Relaxed point defects in Hf4N5 (I4/m)

Each is one defect in a periodic cell, named by the atoms that it adds and removes. Nearby atoms may have rearranged, and its site needn't be the most stable one. Unless it was free, the lattice is the bulk crystal's, which may come from another functional.

Au in place of one Hf atom (AuHf31N40), relaxed in LDA:
72
Lattice="-7.047 7.047 0 7.047 0 8.7429 14.094 14.094 17.4859" pbc="T T T"
Hf -2.797 5.564 2.181
N 0.787 2.315 2.362
N 2.767 1.296 4.378
N 1.296 4.33 4.385
Hf -0.729 5.006 4.377
Hf -2.064 7.787 4.364
N 0.787 9.362 6.381
N 3.537 3.533 6.542
N 4.845 0.767 6.564
Hf 1.467 4.257 6.558
Hf 4.25 5.564 6.562
N 2.215 6.303 6.575
Hf -1.415 9.836 6.596
N 5.656 2.849 8.743
Hf 6.339 4.974 8.743
N 4.3 5.729 8.743
Hf 1.98 6.327 8.743
Hf 5.021 7.738 8.743
N 2.939 8.29 8.743
Au 0.644 8.73 8.743
N 1.306 11.543 8.743
Hf 2.729 8.534 10.846
Hf 8.521 4.262 10.893
N 6.28 4.829 10.933
N 4.787 7.81 10.938
N 7.839 9.289 10.909
Hf 5.524 9.835 10.933
N 3.512 10.576 10.893
Hf 4.257 12.637 10.926
N 2.242 13.364 10.936
Hf 9.109 6.321 13.102
N 7.038 7.047 13.101
N 9.814 8.343 13.108
Hf 7.77 9.074 13.075
N 5.752 9.801 13.089
N 8.343 11.377 13.101
Hf 6.318 12.053 13.109
N 4.273 12.802 13.116
N 7.038 14.094 13.128
Hf 4.983 14.834 13.122
N 11.834 7.81 15.291
N 10.559 10.576 15.336
Hf 8.521 11.309 15.335
N 6.28 11.876 15.296
Hf 11.304 12.637 15.303
N 9.289 13.364 15.293
N 7.839 16.336 15.32
Hf 5.524 16.882 15.295
Hf 9.776 8.534 15.383
N 12.805 9.775 17.486
Hf 13.318 11.945 17.486
N 11.304 12.808 17.486
Hf 9.154 13.413 17.486
N 14.003 13.82 17.486
N 7.056 14.132 17.486
Hf 12.138 14.808 17.486
N 9.827 15.442 17.486
Hf 7.781 16.126 17.486
N 8.351 18.359 17.486
Hf 12.679 16.883 19.633
Hf 15.561 11.304 19.671
N 13.316 11.836 19.685
N 11.892 14.861 19.664
Hf 9.877 15.604 19.667
N 10.584 17.627 19.687
N 9.262 20.397 19.654
Hf 16.156 13.368 21.869
Hf 14.817 16.121 21.897
N 12.799 16.848 21.882
N 11.32 19.849 21.856
Hf 16.924 15.604 24.048
N 13.316 18.883 24.03

Au in place of one N atom (AuHf32N39), relaxed in LDA:
72
Lattice="-7.047 7.047 0 7.047 0 8.7429 14.094 14.094 17.4859" pbc="T T T"
N 0.735 2.236 2.177
Hf -2.781 5.577 2.193
N 2.754 1.323 4.363
N 1.289 4.292 4.407
Hf -0.761 5.016 4.393
N -0.027 7.06 4.383
Hf -2.074 7.787 4.371
Hf 4.266 5.577 6.55
N 4.801 0.757 6.559
N 3.516 3.533 6.558
Hf 1.47 4.261 6.559
N 2.211 6.307 6.559
N 0.735 9.283 6.566
Hf -1.494 9.847 6.551
N 5.769 2.778 8.743
Hf 6.295 5.011 8.743
N 4.291 5.717 8.743
Hf 2.114 6.268 8.743
N 7.031 7.055 8.743
Hf 5.013 7.77 8.743
N 2.781 8.308 8.743
Hf 0.636 8.917 8.743
Au 2.573 10.86 8.743
N 6.308 4.827 10.938
N 4.812 7.801 10.926
Hf 2.774 8.525 10.936
N 7.772 9.273 10.933
Hf 5.583 9.84 10.932
Hf 4.219 12.639 10.947
N 2.191 13.36 10.929
N 3.519 10.571 10.95
Hf 8.436 4.286 11.083
N 9.801 8.37 13.123
Hf 7.737 9.078 13.095
N 5.718 9.826 13.116
N 8.336 11.339 13.079
Hf 6.286 12.063 13.093
N 4.244 12.802 13.102
Hf 4.973 14.834 13.114
Hf 9.084 6.347 13.15
Hf 8.436 11.333 15.146
N 11.859 7.801 15.303
Hf 9.821 8.525 15.293
N 10.566 10.571 15.279
N 6.308 11.874 15.291
Hf 11.266 12.639 15.282
N 9.238 13.36 15.3
N 7.772 16.32 15.296
Hf 5.583 16.887 15.297
N 12.757 9.83 17.486
Hf 13.365 12.043 17.486
N 11.348 12.814 17.486
Hf 9.031 13.477 17.486
N 14.072 14.057 17.486
Hf 11.961 14.824 17.486
N 9.81 15.416 17.486
Hf 7.755 16.19 17.486
N 8.346 18.366 17.486
Hf 15.564 11.308 19.67
N 13.321 11.88 19.66
N 11.848 14.851 19.669
Hf 9.82 15.593 19.688
Hf 12.6 16.894 19.678
N 10.563 17.627 19.671
N 9.258 20.401 19.669
Hf 16.131 13.394 21.821
N 14.067 14.107 21.846
Hf 14.784 16.125 21.877
N 12.765 16.873 21.855
N 11.291 19.849 21.87
Hf 16.867 15.593 24.027
N 13.321 18.927 24.055
